Relaxed structures from a DFT study of a Si dangling bond (backed by three N) near the interface of Si3N4 on the polar faces of GaN

They can include metastable forms and reference structures, such as a clean host or a free molecule. Learned potentials proposed many of the starting structures, and made any amorphous part.

A reaction's end (Ga75H23N146Si50), relaxed in r2SCAN:
294
Lattice="11.4786 0 0 -0.4415 11.4701 0 -0.2932 -0.2245 23.9293" pbc="T T T"
H 7.233 10.29 0.007
N 10.156 1.234 0.433
N 0.033 6.627 0.551
N 9.178 4.41 0.688
N 1.682 0.427 0.842
N 6.986 1.963 0.801
N 3.83 2.701 0.845
N 0.756 3.564 0.837
N 6.123 4.97 0.78
N 2.16 8.853 0.838
N 10.532 9.63 0.783
N 4.303 11.08 0.782
N 3.051 5.767 0.871
N 8.304 7.347 0.94
N 5.239 8.074 0.939
N 7.413 10.393 0.997
Ga 8.733 2.496 1.246
Ga 9.226 10.968 1.307
Ga 6.528 0.265 1.443
Ga 0.398 1.675 1.355
Ga 5.682 3.157 1.424
Ga 10.947 4.873 1.422
Ga 4.741 6.251 1.433
Ga 1.782 7.024 1.373
Ga 10.137 7.838 1.357
Ga 0.831 10.178 1.384
Ga 3.369 0.889 1.459
Ga 2.577 4.077 1.469
Ga 7.838 5.55 1.474
Ga 3.901 9.34 1.513
Ga 6.989 8.608 1.562
N 0.351 1.738 3.334
N 8.792 2.502 3.267
N 10.963 4.829 3.342
N 10.102 7.843 3.317
N 9.214 10.935 3.291
N 6.529 0.191 3.399
N 3.469 0.942 3.409
N 5.648 3.253 3.379
N 2.565 3.997 3.411
N 7.869 5.544 3.39
N 4.809 6.309 3.399
N 1.689 7.086 3.358
N 3.901 9.364 3.428
N 0.808 10.119 3.361
N 6.999 8.608 3.465
Ga 1.675 0.446 3.988
Ga 10.087 1.233 3.988
Ga 7.01 1.99 3.961
Ga 3.893 2.728 4.034
Ga 0.797 3.504 4
Ga 9.207 4.262 3.986
Ga 6.096 5.023 4.03
Ga 3.018 5.801 3.991
Ga -0.056 6.598 4.021
Ga 8.348 7.331 4.022
Ga 2.113 8.859 4.029
Ga 10.524 9.646 3.975
Ga 7.453 10.424 4.006
Ga 5.224 8.079 4.062
Ga 4.341 11.156 4.062
N 7.005 1.983 5.932
N 9.212 4.271 5.936
N 10.524 9.645 5.936
N 1.683 0.454 5.961
N 10.089 1.22 5.954
N 3.897 2.739 5.982
N 0.805 3.507 5.955
N 6.111 5.028 5.969
N 3.017 5.801 5.954
N -0.07 6.579 5.966
N 8.34 7.341 5.961
N 5.223 8.092 5.995
N 2.124 8.873 5.976
N 7.451 10.411 5.958
N 4.34 11.158 6.004
Ga 6.557 0.206 6.602
Ga 3.441 0.962 6.625
Ga 0.375 1.728 6.625
Ga 8.76 2.489 6.587
Ga 5.67 3.239 6.595
Ga 2.572 4.02 6.604
Ga 10.976 4.785 6.593
Ga 7.881 5.55 6.567
Ga 4.78 6.296 6.603
Ga 1.708 7.083 6.598
Ga 10.1 7.876 6.603
Ga 7.001 8.623 6.579
Ga 3.89 9.368 6.614
Ga 0.803 10.149 6.623
Ga 9.212 10.909 6.61
N 8.757 2.495 8.539
N 5.665 3.234 8.546
N 10.99 4.789 8.545
N 7.878 5.564 8.503
N 4.786 6.287 8.549
N 1.715 7.087 8.538
N 6.995 8.626 8.521
N 6.546 0.193 8.562
N 3.442 0.965 8.579
N 0.386 1.726 8.598
N 2.575 4.017 8.561
N 10.107 7.904 8.552
N 3.89 9.355 8.553
N 0.814 10.148 8.594
N 9.212 10.908 8.57
Ga 9.203 4.299 9.13
Ga -0.056 6.599 9.14
Ga 8.333 7.353 9.122
Ga 5.232 8.081 9.141
Ga 10.084 1.226 9.197
Ga 6.992 1.977 9.19
Ga 3.895 2.748 9.218
Ga 0.831 3.512 9.244
Ga 6.127 5.015 9.158
Ga 3.011 5.799 9.2
Ga 2.132 8.858 9.224
Ga 7.442 10.396 9.189
Ga 4.316 11.14 9.177
Ga 1.704 0.441 9.286
Ga 10.543 9.679 9.285
N 8.344 7.377 11.036
N 10.062 1.243 11.136
N 9.197 4.34 11.053
N 6.141 4.984 11.109
N 3.005 5.801 11.145
N -0.06 6.634 11.059
N 5.245 8.047 11.077
N 4.276 11.093 11.113
N 6.993 1.96 11.157
N 3.895 2.756 11.172
N 0.827 3.527 11.241
N 2.145 8.832 11.18
N 7.429 10.394 11.156
N 1.717 0.428 11.269
N 10.554 9.743 11.317
Ga 6.476 0.155 11.714
Ga 8.773 2.565 11.698
Ga 10.96 4.867 11.654
Ga 7.87 5.623 11.716
Ga 4.796 6.252 11.704
Ga 10.092 7.897 11.731
Ga 6.998 8.587 11.703
Ga 5.667 3.217 11.775
Ga 1.675 7.05 11.816
Ga 3.932 9.282 11.751
Ga 3.49 0.964 11.866
Ga 0.349 1.711 11.855
Ga 2.603 4.052 11.923
Ga 9.126 11 11.869
Ga 0.929 10.103 12.01
H 3.768 1.12 13.446
H 0.203 1.521 13.392
N 6.103 -0.009 13.545
N 8.946 2.951 13.55
N 10.794 5.199 13.586
N 8.082 5.776 13.633
N 5.014 6.101 13.6
N 9.999 7.82 13.628
N 6.985 8.281 13.592
N 1.404 7.124 13.739
N 4.061 8.679 13.742
N 2.953 4.272 13.796
N 9.027 -0.009 13.931
N 5.58 3.132 13.862
H -0.014 4.535 14.004
N 1.569 9.811 13.956
H 6.552 3.381 14.084
Si 9.15 4.572 14.082
Si 8.403 7.419 14.148
H 4.265 9.616 14.124
Si 5.497 7.608 14.193
Si -0.216 6.836 14.264
Si 4.558 4.646 14.353
H 0.445 2.659 14.45
Si 2.385 8.333 14.48
H 9.326 10.964 14.48
Si 5.597 1.325 14.571
Si 6.961 11.17 14.614
Si 8.835 1.712 14.708
N 0.552 3.397 15.152
Si 0.897 10.596 15.248
N 7.256 1.37 15.274
Si 2.177 3.9 15.263
N 1.524 0.804 15.495
N 9.203 4.327 15.75
N 10.673 10.644 15.672
N 3.37 2.734 15.844
N 4.657 0.454 15.9
N 10.097 1.834 15.906
N 5.696 7.644 15.905
N 8.473 7.857 15.854
N 6.591 10.17 15.923
N -0.383 6.787 16.013
N 4.713 4.828 16.083
Si 10.613 3.458 16.174
N 2.805 8.038 16.168
Si -0.099 0.806 16.273
Si 3.022 1.172 16.273
H 9.043 5.117 16.362
N 1.958 5.25 16.39
Si 7.042 8.585 16.437
Si 9.81 7.585 16.896
Si 4.377 7.923 16.899
N 1.293 10.029 16.891
Si 5.273 10.861 16.915
Si 4.542 3.337 16.976
H 6.429 2.06 17.061
Si 0.508 5.748 17.147
Si 3.451 5.388 17.198
Si -0.36 10.2 17.294
N 4.251 9.573 17.527
N 11.076 4.208 17.614
Si 2.513 9.165 17.599
N 5.702 2.361 17.716
N 2.59 1.346 17.92
H 6.81 6.064 17.879
N 10.309 8.917 17.936
N -0.139 0.32 17.997
N 9.403 6.431 18.087
N 4.066 6.692 18.097
N 7.096 8.769 18.147
N 6.855 0.122 18.166
N 3.499 3.997 18.194
H 2.045 0.605 18.334
N 0.621 6.741 18.582
H 8.735 2.144 18.66
Si 7.94 6.007 18.821
Si 2.677 2.723 18.93
Si 7.38 10.364 18.867
Si 5.914 1.277 19.148
N 9.642 2.209 19.114
Si 10.064 3.888 19.054
N 2.11 8.847 19.334
Si 10.366 0.689 19.411
N 8.36 4.438 19.358
Si 10.585 6.503 19.361
N 8.986 10.676 19.489
Si 10.122 9.301 19.642
Si 6.514 8.135 19.712
Si 4.283 6.275 19.821
N 4.984 -0.071 19.948
Si 1.614 7.266 19.943
N 1.313 3.025 19.969
N 3.83 2.281 20.1
N 10.939 4.974 20.077
N 5.427 4.894 20.169
N 2.574 5.858 20.276
N 7.523 6.893 20.27
N 9.939 7.766 20.301
N 4.905 7.926 20.254
N 6.651 9.763 20.31
N 6.411 2.473 20.371
Si 7.109 4.047 20.445
N 2.147 0.314 20.507
Si 1.136 4.651 20.615
N -0.02 9.893 20.598
Si 1.727 10.058 20.584
Si 3.781 0.729 20.794
Si 4.897 3.352 20.753
Si 4.8 9.742 20.798
N 10.989 0.946 21.129
Si 1.133 1.593 21.052
H -0.381 10.698 21.122
Si 8.743 7.425 21.466
H 0.179 8.234 21.529
N 0.72 7.37 21.572
N 3.155 9.863 21.673
Si 7.306 10.159 21.888
N 8.355 0.352 22.108
N 7.343 4.327 22.189
N 0.78 4.83 22.325
N 8.357 8.878 22.259
H 7.543 0.9 22.414
N 4.51 3.572 22.414
N 9.549 6.052 22.371
N 5.559 10.171 22.393
N 4.063 0.914 22.475
Si 9.804 1.285 22.488
N 1.666 2.291 22.542
N 10.115 3.054 22.518
H 6.08 7.277 22.545
H 5.25 5.975 22.559
Si -0.153 6.242 22.655
H 6.512 7.86 22.705
Si 8.959 4.418 22.842
Si 0.378 3.355 23.044
Si 5.746 4.664 22.966
Si 4.063 10.812 22.959
Si 3.413 2.372 23.054
H 1.932 8.625 23.746
H 10.147 9.385 23.691
H 7.976 7.216 23.857
H 4.975 7.903 23.851

A reaction's end (Ga75H23N146Si50), relaxed in r2SCAN:
294
Lattice="11.4786 0 0 -0.4415 11.4701 0 -0.2932 -0.2245 23.9293" pbc="T T T"
H 7.256 10.289 0.024
N 10.162 1.233 0.444
N 0.036 6.63 0.542
N 9.186 4.404 0.686
N 1.687 0.433 0.841
N 6.995 1.965 0.797
N 3.841 2.713 0.84
N 0.766 3.568 0.836
N 6.136 4.978 0.769
N 2.167 8.859 0.841
N 10.542 9.637 0.785
N 4.304 11.089 0.78
N 3.061 5.773 0.882
N 8.309 7.356 0.93
N 5.278 8.078 0.915
N 7.422 10.403 1.013
Ga 8.74 2.499 1.252
Ga 10.139 7.84 1.348
Ga 9.236 10.974 1.318
Ga 6.532 0.271 1.445
Ga 0.405 1.68 1.358
Ga 5.694 3.17 1.411
Ga 10.953 4.875 1.419
Ga 4.76 6.26 1.425
Ga 1.785 7.03 1.371
Ga 0.843 10.185 1.391
Ga 3.375 0.901 1.455
Ga 2.585 4.081 1.471
Ga 7.85 5.561 1.462
Ga 3.921 9.336 1.495
Ga 7.008 8.615 1.57
N 0.357 1.742 3.336
N 8.798 2.505 3.27
N 10.97 4.833 3.339
N 10.109 7.847 3.311
N 9.223 10.939 3.298
N 6.535 0.196 3.4
N 3.476 0.948 3.405
N 5.656 3.259 3.37
N 2.571 4 3.412
N 7.878 5.55 3.382
N 4.818 6.315 3.392
N 1.694 7.09 3.355
N 3.912 9.364 3.414
N 0.816 10.125 3.364
N 7.007 8.613 3.472
Ga 1.683 0.452 3.989
Ga 10.094 1.238 3.992
Ga 7.014 1.995 3.96
Ga 3.903 2.733 4.03
Ga 0.804 3.509 4
Ga 9.213 4.267 3.983
Ga 6.105 5.028 4.024
Ga 3.026 5.806 3.985
Ga -0.05 6.602 4.018
Ga 8.356 7.335 4.02
Ga 2.123 8.863 4.023
Ga 10.532 9.648 3.977
Ga 7.459 10.43 4.009
Ga 5.232 8.084 4.06
Ga 4.346 11.158 4.056
N 7.008 1.987 5.931
N 9.216 4.275 5.934
N 3.022 5.805 5.949
N 10.529 9.648 5.937
N 1.688 0.458 5.961
N 10.094 1.224 5.956
N 3.903 2.743 5.98
N 0.809 3.511 5.955
N 6.116 5.032 5.964
N -0.065 6.583 5.964
N 8.345 7.344 5.96
N 5.228 8.096 5.994
N 2.131 8.876 5.971
N 7.455 10.416 5.96
N 4.344 11.16 6
Ga 6.561 0.209 6.6
Ga 3.447 0.966 6.623
Ga 0.38 1.732 6.625
Ga 8.764 2.493 6.586
Ga 5.675 3.243 6.594
Ga 2.577 4.024 6.601
Ga 10.98 4.789 6.592
Ga 7.886 5.553 6.565
Ga 4.785 6.3 6.601
Ga 1.713 7.086 6.595
Ga 10.105 7.879 6.603
Ga 7.005 8.626 6.577
Ga 3.895 9.372 6.613
Ga 0.809 10.152 6.621
Ga 9.217 10.912 6.611
N 8.759 2.497 8.539
N 5.667 3.237 8.544
N 10.993 4.791 8.544
N 7.88 5.566 8.502
N 4.789 6.289 8.547
N 1.718 7.089 8.536
N 6.997 8.628 8.52
N 6.548 0.195 8.561
N 3.445 0.968 8.577
N 0.389 1.728 8.598
N 2.577 4.019 8.559
N 10.11 7.906 8.552
N 3.892 9.358 8.551
N 0.817 10.15 8.593
N 9.215 10.91 8.571
Ga 9.205 4.301 9.129
Ga -0.054 6.602 9.139
Ga 8.335 7.355 9.121
Ga 5.234 8.083 9.14
Ga 10.086 1.228 9.196
Ga 6.993 1.979 9.189
Ga 3.897 2.751 9.217
Ga 0.833 3.515 9.243
Ga 6.129 5.018 9.157
Ga 3.013 5.801 9.199
Ga 2.134 8.86 9.223
Ga 7.444 10.398 9.188
Ga 4.318 11.142 9.176
Ga 1.707 0.444 9.285
Ga 10.546 9.681 9.285
N 8.344 7.378 11.035
N 10.063 1.243 11.136
N 9.197 4.341 11.052
N 6.141 4.986 11.108
N 3.004 5.802 11.144
N -0.06 6.635 11.058
N 5.245 8.048 11.076
N 4.276 11.095 11.112
N 6.993 1.961 11.157
N 3.895 2.758 11.172
N 0.827 3.528 11.24
N 2.145 8.833 11.179
N 7.429 10.395 11.156
N 1.718 0.429 11.268
N 10.554 9.744 11.317
Ga 6.476 0.155 11.714
Ga 8.773 2.565 11.698
Ga 10.96 4.868 11.653
Ga 7.87 5.624 11.715
Ga 4.796 6.252 11.704
Ga 10.091 7.899 11.731
Ga 6.998 8.588 11.702
Ga 3.931 9.283 11.75
Ga 5.668 3.219 11.775
Ga 1.675 7.051 11.816
Ga 3.49 0.965 11.863
Ga 0.35 1.712 11.854
Ga 2.603 4.053 11.924
Ga 9.126 11 11.868
Ga 0.928 10.105 12.01
H 3.77 1.121 13.445
H 0.206 1.519 13.391
N 6.1 -0.012 13.545
N 8.944 2.949 13.549
N 10.791 5.199 13.585
N 8.08 5.775 13.631
N 5.011 6.1 13.6
N 9.995 7.82 13.628
N 6.981 8.281 13.591
N 1.4 7.124 13.739
N 4.057 8.678 13.742
N 2.948 4.272 13.798
N 9.024 -0.01 13.931
N 5.577 3.131 13.863
H -0.017 4.534 14.003
N 1.566 9.813 13.958
H 6.548 3.38 14.087
Si 9.147 4.571 14.08
Si 8.399 7.418 14.147
H 4.262 9.616 14.123
Si 5.494 7.607 14.193
Si -0.221 6.835 14.263
H 0.443 2.656 14.449
Si 4.555 4.646 14.354
Si 2.382 8.333 14.479
H 9.322 10.963 14.481
Si 5.591 1.321 14.569
Si 6.957 11.168 14.615
Si 8.831 1.71 14.708
N 0.548 3.395 15.15
N 7.251 1.367 15.274
Si 2.172 3.9 15.265
Si 0.891 10.594 15.25
N 1.517 0.801 15.504
N 9.199 4.324 15.747
N 10.666 10.639 15.675
N 3.364 2.731 15.845
N 4.652 0.45 15.9
N 10.092 1.831 15.908
N 5.691 7.643 15.904
N 8.466 7.855 15.854
N 6.587 10.167 15.924
N -0.392 6.784 16.012
N 4.707 4.826 16.085
Si 10.609 3.455 16.171
N 2.802 8.037 16.167
Si -0.107 0.8 16.279
Si 3.017 1.169 16.278
H 9.04 5.113 16.36
N 1.95 5.249 16.396
Si 7.036 8.582 16.44
Si 9.801 7.579 16.896
Si 4.373 7.921 16.898
N 1.286 10.023 16.893
Si 5.269 10.858 16.915
Si 4.536 3.333 16.977
H 6.42 2.052 17.058
Si 0.496 5.747 17.149
Si 3.445 5.385 17.2
Si -0.367 10.192 17.297
N 4.246 9.571 17.528
N 11.07 4.203 17.611
Si 2.508 9.162 17.599
N 5.695 2.353 17.715
H 6.803 6.039 17.838
N 2.593 1.344 17.927
N 10.298 8.911 17.938
N -0.147 0.311 18.002
N 9.39 6.429 18.086
N 4.062 6.69 18.097
N 6.855 0.114 18.169
N 3.496 3.993 18.195
N 7.086 8.761 18.152
H 2.047 0.603 18.34
H 8.743 2.13 18.645
N 0.595 6.745 18.582
Si 7.92 5.983 18.794
Si 2.668 2.724 18.935
Si 7.372 10.354 18.878
Si 10.058 3.88 19.049
Si 5.916 1.269 19.146
N 9.64 2.198 19.12
N 8.351 4.418 19.333
N 2.104 8.843 19.332
Si 10.362 0.679 19.419
Si 10.559 6.506 19.371
N 8.977 10.667 19.504
Si 10.106 9.291 19.641
Si 6.5 8.119 19.717
Si 4.273 6.27 19.819
N 4.977 -0.065 19.947
Si 1.596 7.26 19.931
N 1.29 3.021 19.96
N 3.802 2.3 20.13
N 10.923 4.971 20.074
N 5.425 4.897 20.167
N 7.494 6.853 20.248
N 2.554 5.848 20.25
N 9.89 7.766 20.314
N 4.891 7.921 20.264
N 6.639 9.75 20.316
N 6.395 2.468 20.366
Si 7.116 4.028 20.437
N 2.14 0.315 20.507
Si 1.12 4.648 20.606
N -0.031 9.884 20.594
Si 1.715 10.06 20.578
Si 3.774 0.735 20.797
Si 4.892 3.365 20.756
Si 4.782 9.738 20.797
N 10.988 0.931 21.136
Si 1.129 1.595 21.053
H -0.391 10.696 21.112
N 0.691 7.361 21.548
Si 8.69 7.367 21.471
H 0.151 8.225 21.506
N 3.138 9.883 21.668
Si 7.259 10.091 21.917
N 8.364 0.282 22.149
N 7.371 4.283 22.175
N 0.777 4.829 22.319
N 8.202 8.742 22.322
N 4.52 3.638 22.417
N 9.545 6.023 22.364
N 5.529 10.143 22.402
H 7.565 0.82 22.507
N 4.08 0.937 22.474
Si 9.805 1.255 22.5
N 1.678 2.299 22.536
N 10.127 3.031 22.521
H 3.427 7.491 22.479
H 5.543 6.114 22.565
Si -0.164 6.236 22.646
Si 8.973 4.39 22.838
H 3.257 6.849 22.817
Si 5.8 4.715 22.948
Si 3.431 2.404 23.047
Si 0.385 3.351 23.043
Si 4.052 10.825 22.959
H 1.93 8.632 23.749
H 10.18 9.398 23.693
H 7.958 7.287 23.849
H 5.02 7.9 23.825

A reaction's end (Ga75H23N146Si50), relaxed in HSE06:
294
Lattice="11.4786 0 0 -0.4415 11.4701 0 -0.2932 -0.2245 23.9293" pbc="T T T"
H 7.237 10.285 0.008
N 10.159 1.233 0.433
N 0.031 6.627 0.543
N 9.18 4.409 0.683
N 6.989 1.961 0.82
N 3.833 2.701 0.841
N 0.759 3.564 0.832
N 6.125 4.968 0.776
N 2.161 8.853 0.844
N 10.533 9.63 0.79
N 4.306 11.076 0.774
N 1.683 0.426 0.861
N 3.052 5.767 0.89
N 8.306 7.348 0.941
N 5.244 8.072 0.946
N 7.415 10.39 0.996
Ga 8.737 2.496 1.247
Ga 9.227 10.967 1.31
Ga 6.531 0.26 1.445
Ga 0.4 1.677 1.355
Ga 5.683 3.158 1.424
Ga 10.95 4.872 1.415
Ga 4.745 6.249 1.435
Ga 1.78 7.024 1.374
Ga 10.137 7.836 1.359
Ga 0.832 10.177 1.392
Ga 3.374 0.888 1.456
Ga 2.578 4.073 1.469
Ga 7.84 5.55 1.47
Ga 3.904 9.338 1.513
Ga 6.993 8.608 1.569
N 0.351 1.738 3.335
N 8.795 2.502 3.268
N 10.964 4.829 3.337
N 10.103 7.841 3.319
N 9.214 10.935 3.294
N 6.531 0.188 3.4
N 3.473 0.94 3.407
N 5.649 3.253 3.379
N 2.565 3.993 3.412
N 7.87 5.543 3.388
N 4.811 6.307 3.402
N 1.688 7.085 3.359
N 3.903 9.362 3.429
N 0.809 10.117 3.367
N 7.002 8.607 3.471
Ga 1.678 0.446 3.984
Ga 10.088 1.233 3.989
Ga 7.011 1.988 3.957
Ga 3.895 2.726 4.033
Ga 0.798 3.504 3.999
Ga 9.21 4.262 3.984
Ga 6.099 5.021 4.03
Ga 3.018 5.799 3.987
Ga -0.055 6.596 4.021
Ga 8.349 7.328 4.023
Ga 2.115 8.857 4.03
Ga 10.525 9.644 3.978
Ga 7.454 10.423 4.01
Ga 5.225 8.078 4.063
Ga 4.343 11.154 4.063
N 7.005 1.981 5.93
N 9.213 4.27 5.935
N 10.524 9.643 5.938
N 1.684 0.453 5.959
N 10.09 1.218 5.954
N 3.898 2.737 5.982
N 0.805 3.506 5.954
N 6.113 5.026 5.969
N 3.018 5.8 5.952
N -0.07 6.577 5.966
N 8.34 7.339 5.963
N 5.224 8.091 5.997
N 2.126 8.87 5.976
N 7.452 10.409 5.961
N 4.341 11.156 6.005
Ga 6.558 0.204 6.601
Ga 3.442 0.96 6.623
Ga 0.377 1.727 6.622
Ga 8.761 2.487 6.585
Ga 5.671 3.236 6.593
Ga 2.573 4.018 6.601
Ga 10.977 4.784 6.593
Ga 7.882 5.547 6.567
Ga 4.78 6.294 6.602
Ga 1.709 7.08 6.597
Ga 10.1 7.873 6.603
Ga 7.001 8.62 6.58
Ga 3.892 9.366 6.614
Ga 0.804 10.148 6.62
Ga 9.213 10.907 6.611
N 8.757 2.493 8.538
N 5.665 3.232 8.544
N 10.99 4.787 8.544
N 7.878 5.561 8.504
N 4.786 6.284 8.549
N 1.715 7.084 8.538
N 6.995 8.624 8.523
N 6.547 0.191 8.562
N 3.444 0.961 8.578
N 0.387 1.724 8.595
N 2.575 4.015 8.559
N 10.107 7.9 8.552
N 3.89 9.352 8.553
N 0.813 10.144 8.591
N 9.212 10.906 8.572
Ga 9.204 4.296 9.129
Ga -0.056 6.597 9.14
Ga 8.332 7.35 9.122
Ga 5.232 8.078 9.141
Ga 10.085 1.225 9.193
Ga 6.992 1.975 9.188
Ga 3.895 2.746 9.215
Ga 0.832 3.511 9.239
Ga 6.126 5.013 9.157
Ga 3.011 5.796 9.2
Ga 2.131 8.855 9.22
Ga 7.441 10.394 9.19
Ga 4.318 11.137 9.177
Ga 1.704 0.438 9.28
Ga 10.544 9.676 9.284
N 8.343 7.373 11.037
N 10.062 1.24 11.133
N 9.199 4.337 11.053
N 6.141 4.979 11.108
N 3.005 5.8 11.145
N -0.061 6.631 11.059
N 5.246 8.042 11.078
N 4.279 11.087 11.113
N 6.993 1.959 11.155
N 3.895 2.753 11.169
N 0.828 3.526 11.235
N 2.144 8.829 11.177
N 7.428 10.391 11.16
N 1.716 0.423 11.26
N 10.552 9.739 11.316
Ga 6.476 0.155 11.715
Ga 8.773 2.561 11.697
Ga 10.96 4.864 11.652
Ga 7.871 5.618 11.715
Ga 4.798 6.246 11.705
Ga 10.09 7.893 11.731
Ga 6.998 8.582 11.704
Ga 3.93 9.276 11.746
Ga 0.352 1.709 11.844
Ga 5.665 3.213 11.772
Ga 1.674 7.049 11.815
Ga 3.489 0.958 11.859
Ga 2.605 4.049 11.919
Ga 9.127 10.998 11.862
Ga 0.928 10.101 12.004
H 3.744 1.11 13.442
H 0.211 1.519 13.387
N 6.109 0.011 13.55
N 8.947 2.949 13.548
N 10.798 5.194 13.586
N 8.086 5.768 13.63
N 5.017 6.089 13.601
N 9.994 7.81 13.627
N 6.982 8.269 13.593
N 1.397 7.127 13.738
N 4.057 8.669 13.74
N 2.95 4.273 13.796
N 9.027 -0.002 13.936
N 5.577 3.125 13.869
H -0.014 4.532 14.008
N 1.567 9.81 13.955
H 6.546 3.378 14.087
Si 9.157 4.569 14.078
Si 8.4 7.408 14.148
H 4.265 9.602 14.124
Si 5.495 7.598 14.191
Si -0.221 6.831 14.261
Si 4.553 4.638 14.357
H 0.454 2.655 14.462
Si 2.382 8.333 14.478
H 9.324 10.974 14.485
Si 5.61 1.336 14.583
Si 6.962 11.182 14.619
Si 8.843 1.716 14.711
N 0.558 3.396 15.157
Si 0.902 10.596 15.249
N 7.264 1.374 15.284
Si 2.18 3.907 15.267
N 1.53 0.803 15.5
N 9.209 4.322 15.744
N 10.68 10.65 15.671
N 3.372 2.74 15.843
N 4.663 0.467 15.9
N 10.108 1.837 15.903
N 5.694 7.644 15.902
N 8.469 7.852 15.853
N 6.59 10.173 15.921
N -0.389 6.782 16.01
N 4.704 4.829 16.086
Si 10.618 3.459 16.171
N 2.805 8.039 16.167
Si -0.089 0.807 16.273
Si 3.027 1.178 16.274
H 9.047 5.109 16.357
N 1.952 5.251 16.396
Si 7.039 8.587 16.429
Si 9.808 7.582 16.894
Si 4.378 7.927 16.896
N 1.292 10.028 16.889
Si 5.275 10.866 16.912
Si 4.535 3.34 16.979
H 6.417 2.052 17.062
Si 0.498 5.748 17.147
Si 3.445 5.391 17.199
Si -0.359 10.201 17.291
N 4.247 9.577 17.515
N 11.071 4.215 17.611
Si 2.514 9.163 17.592
N 5.691 2.357 17.714
N 2.589 1.355 17.917
H 6.81 6.072 17.882
N 10.307 8.916 17.928
N -0.136 0.319 17.995
N 9.406 6.43 18.086
N 4.063 6.696 18.095
N 7.092 8.774 18.141
N 6.844 0.124 18.164
N 3.501 4.002 18.199
H 2.041 0.615 18.327
N 0.618 6.744 18.577
H 8.73 2.153 18.698
Si 7.943 6.01 18.821
Si 2.683 2.724 18.933
Si 7.375 10.369 18.86
Si 5.899 1.282 19.147
N 9.654 2.216 19.111
Si 10.066 3.896 19.051
N 2.114 8.845 19.326
Si 10.371 0.692 19.409
N 8.363 4.443 19.36
Si 10.585 6.508 19.361
N 8.985 10.68 19.479
Si 10.119 9.305 19.63
Si 6.514 8.137 19.705
Si 4.283 6.279 19.814
N 4.987 -0.071 19.945
Si 1.611 7.266 19.933
N 1.322 3.031 19.972
N 3.841 2.273 20.095
N 10.944 4.979 20.074
N 5.427 4.898 20.175
N 4.906 7.931 20.245
N 2.573 5.863 20.269
N 7.522 6.894 20.266
N 9.933 7.773 20.297
N 6.651 9.765 20.303
N 6.411 2.482 20.362
Si 7.106 4.057 20.443
N 2.147 0.317 20.499
Si 1.139 4.659 20.611
N -0.016 9.897 20.579
Si 1.729 10.06 20.569
Si 3.78 0.72 20.795
Si 4.901 3.351 20.751
Si 4.803 9.748 20.79
Si 1.138 1.598 21.048
N 10.995 0.947 21.128
H -0.375 10.702 21.102
Si 8.737 7.425 21.46
H 0.163 8.224 21.499
N 0.71 7.365 21.552
N 3.16 9.877 21.657
Si 7.307 10.156 21.88
N 8.366 0.344 22.11
N 7.346 4.324 22.185
N 0.78 4.831 22.32
N 8.345 8.87 22.259
H 7.552 0.897 22.395
N 4.515 3.567 22.412
N 9.547 6.051 22.364
N 5.561 10.175 22.382
N 4.061 0.913 22.474
Si 9.811 1.282 22.491
N 1.669 2.293 22.539
N 10.119 3.051 22.52
H 6.053 7.299 22.527
H 5.256 5.971 22.556
Si -0.159 6.238 22.644
H 6.492 7.874 22.696
Si 8.962 4.416 22.839
Si 0.379 3.356 23.039
Si 5.751 4.659 22.96
Si 4.067 10.814 22.95
Si 3.415 2.373 23.05
H 10.15 9.385 23.7
H 1.929 8.629 23.754
H 7.977 7.223 23.859
H 4.989 7.899 23.86
